Orthorhombic AuRhGeSe4 from first principles

This crystal was modelled from AgRhGeS4 (Imma; itself a constructed crystal) by replacing Ag by Au, then replacing S by Se.

VASP relaxed the cell in HSE06, with PBE PAW potentials (Ge_d, Se, Rh_pv, Au), a 500 eV cutoff, Gaussian smearing of 0.02 eV, 25% exact exchange screened at 0.2 1/Å, and energies, forces and stresses corrected to twice the k-points along each axis by r2SCAN's change. That geometry also served for TASK (GPAW). A copy was also relaxed with r2SCAN (VASP) and the machine-learned potential MACE-MPA-0.

Computing times, on virtual CPUs of a shared AMD EPYC server
Method | k-points | One run
HSE06 (VASP) | 2×2×2 | not given
r2SCAN (VASP) | 5×5×5 | not given
TASK (GPAW) | 5×5×5 | 13 min on 8 CPUs
HSE12s (VASP) | 2×2×2 | not given
G0W0@r2SCAN (VASP) | 3×3×3 | not given
evGW0@r2SCAN (VASP) | 2×2×2 | not given
MACE-MPA-0 | n/a | 1.3 s on 1 CPU
PBEsol+DMFT (w2dynamics) | 6×6×6 | not given
One run is the wall time to compute the 14-atom cell from scratch, at fixed geometry with those k-points, plus any analysis of its bands, orbitals and charges, which differs between methods. Semilocal runs correct the energies, forces and stresses of HSE06 (VASP) and HSE12s (VASP) for a coarse k-mesh, and a single run's time leaves them out. DMFT's k-points and times are for primitive cells, which can have fewer atoms, and one run covers its bands and all the iterations of its loop.

TASK is a meta-GGA for band gaps, whose exchange depends strongly on the kinetic energy density, with LDA correlation. The HSE06 k-mesh is coarse, which can put its gap about 0.05 eV off.

data_AuRhGeSe4
_symmetry_space_group_name_H-M 'Imma'
_symmetry_Int_Tables_number 74
_cell_length_a 7.549
_cell_length_b 7.599
_cell_length_c 10.468
_cell_angle_alpha 90
_cell_angle_beta 90
_cell_angle_gamma 90
loop_
_atom_site_label
_atom_site_fract_x
_atom_site_fract_y
_atom_site_fract_z
Se1 0 0.0202 0.2364
Se2 0.2139 0.25 0.0103
Ge1 0.25 0.25 0.25
Rh1 0 0 0
Au1 0 0.25 0.6176

Ge has 6 Se at 2.52 to 2.58 Å; Rh has 6 Se at 2.48 to 2.50 Å; Au has 4 Se at 2.54 to 2.56 Å.

At 0 K, MACE-MPA-0 finds no imaginary vibration at the zone centre.

Method | Band gap (eV) | Formation energy (eV/atom) | Volume per atom (Å³) | Bulk modulus (GPa)
HSE06 | 0.63 | −0.390 | 21.45 | n/a
r2SCAN | 0.24 | −0.329 | 21.69 | n/a
MACE-MPA-0 | n/a | −0.264 | 22.26 | 72
TASK | 0.43 | n/a | n/a | n/a

In HSE06 the conduction edge is mainly Rh d, Se p and Ge s. Dynamical mean-field theory (PBEsol+DMFT in w2dynamics; U = 4.5 eV and J = 0.67 eV on Rh d; a static U of 3 eV on Se p) describes the paramagnet at 600 K. Such results depend on U and J, and a gap is typically 0.6 eV off. The paramagnet is an insulator, whose states are 8% Rh d just below the gap and 34% just above. It has a gap of about 0.3 eV and no large unscreened d moment.